Relaxed crystal structures

Na2PdCl4 (P4/ncc), relaxed in r2SCAN:
{"group": "P4/ncc", "origin": 2, "cell": {"a": 9.596, "c": 7.445}, "sites": [["Na", "8f", 0.0577, 0.9423, 0.25], ["Pd", "4c", 0.25, 0.25, 0.0666], ["Cl", "16g", 0.0144, 0.1945, 0.0711]]}

Na2ZnCl4 (Pnma), relaxed in r2SCAN:
{"group": "Pnma", "cell": {"a": 13.676, "b": 8.025, "c": 6.385}, "sites": [["Na", "4a", 0, 0, 0], ["Na", "4c", 0.27, 0.25, 0.9915], ["Zn", "4c", 0.0916, 0.25, 0.4116], ["Cl", "4c", 0.0916, 0.25, 0.7625], ["Cl", "4c", 0.4377, 0.25, 0.2322], ["Cl", "8d", 0.1657, 0.0254, 0.2595]]}

NaLiCl2 (P41212), relaxed in r2SCAN:
{"group": "P4_12_12", "cell": {"a": 5.447, "c": 10.565}, "sites": [["Na", "4a", 0.7492, 0.7492, 0], ["Li", "4a", 0.2364, 0.2364, 0], ["Cl", "8b", 0.2567, 0.2505, 0.7631]]}

Na2ZnCl4 (I-42m), relaxed in r2SCAN:
{"group": "I-42m", "cell": {"a": 6.684, "c": 9.573}, "sites": [["Zn", "2a", 0, 0, 0], ["Na", "4d", 0, 0.5, 0.25], ["Cl", "8i", 0.2052, 0.2052, 0.1234]]}

NaLiCl2 (I-42d), relaxed in r2SCAN:
{"group": "I-42d", "cell": {"a": 6.002, "c": 10.806}, "sites": [["Li", "4a", 0, 0, 0], ["Na", "4b", 0, 0, 0.5], ["Cl", "8d", 0.2079, 0.25, 0.125]]}

NaLi2Cl3 (P42/mnm), relaxed in r2SCAN:
{"group": "P4_2/mnm", "cell": {"a": 6.778, "c": 12.499}, "sites": [["Na", "4f", 0.1831, 0.1831, 0], ["Li", "8j", 0.1677, 0.1677, 0.3311], ["Cl", "4g", 0.2168, 0.7832, 0], ["Cl", "8j", 0.3175, 0.3175, 0.1833]]}

NaLi2Cl3 (Pnnm), relaxed in r2SCAN:
{"group": "Pnnm", "cell": {"a": 5.626, "b": 7.46, "c": 12.732}, "sites": [["Na", "4g", 0.2395, 0.172, 0], ["Li", "8h", 0.1968, 0.1648, 0.3296], ["Cl", "4g", 0.2553, 0.8064, 0], ["Cl", "8h", 0.2395, 0.8489, 0.3186]]}

NaLi2Cl3 (P21/c), relaxed in PBEsol:
{"group": "P2_1/n", "cell": {"a": 7.352, "b": 5.605, "c": 12.815, "beta": 90.87}, "sites": [["Na", "4e", 0.1638, 0.2485, 0.8352], ["Li", "4e", 0.1749, 0.201, 0.1662], ["Li", "4e", 0.1653, 0.2013, 0.4955], ["Cl", "4e", 0.1514, 0.7482, 0.8478], ["Cl", "4e", 0.1984, 0.7728, 0.1668], ["Cl", "4e", 0.1523, 0.7653, 0.4843]]}

NaLiCl2 (Pna21), relaxed in r2SCAN:
{"group": "Pna2_1", "cell": {"a": 7.171, "b": 8.562, "c": 6.332}, "sites": [["Li", "4a", 0.0758, 0.1274, 0], ["Na", "4a", 0.4105, 0.1208, 0.4835], ["Cl", "4a", 0.4001, 0.1445, 0.9118], ["Cl", "4a", 0.0552, 0.1061, 0.3708]]}
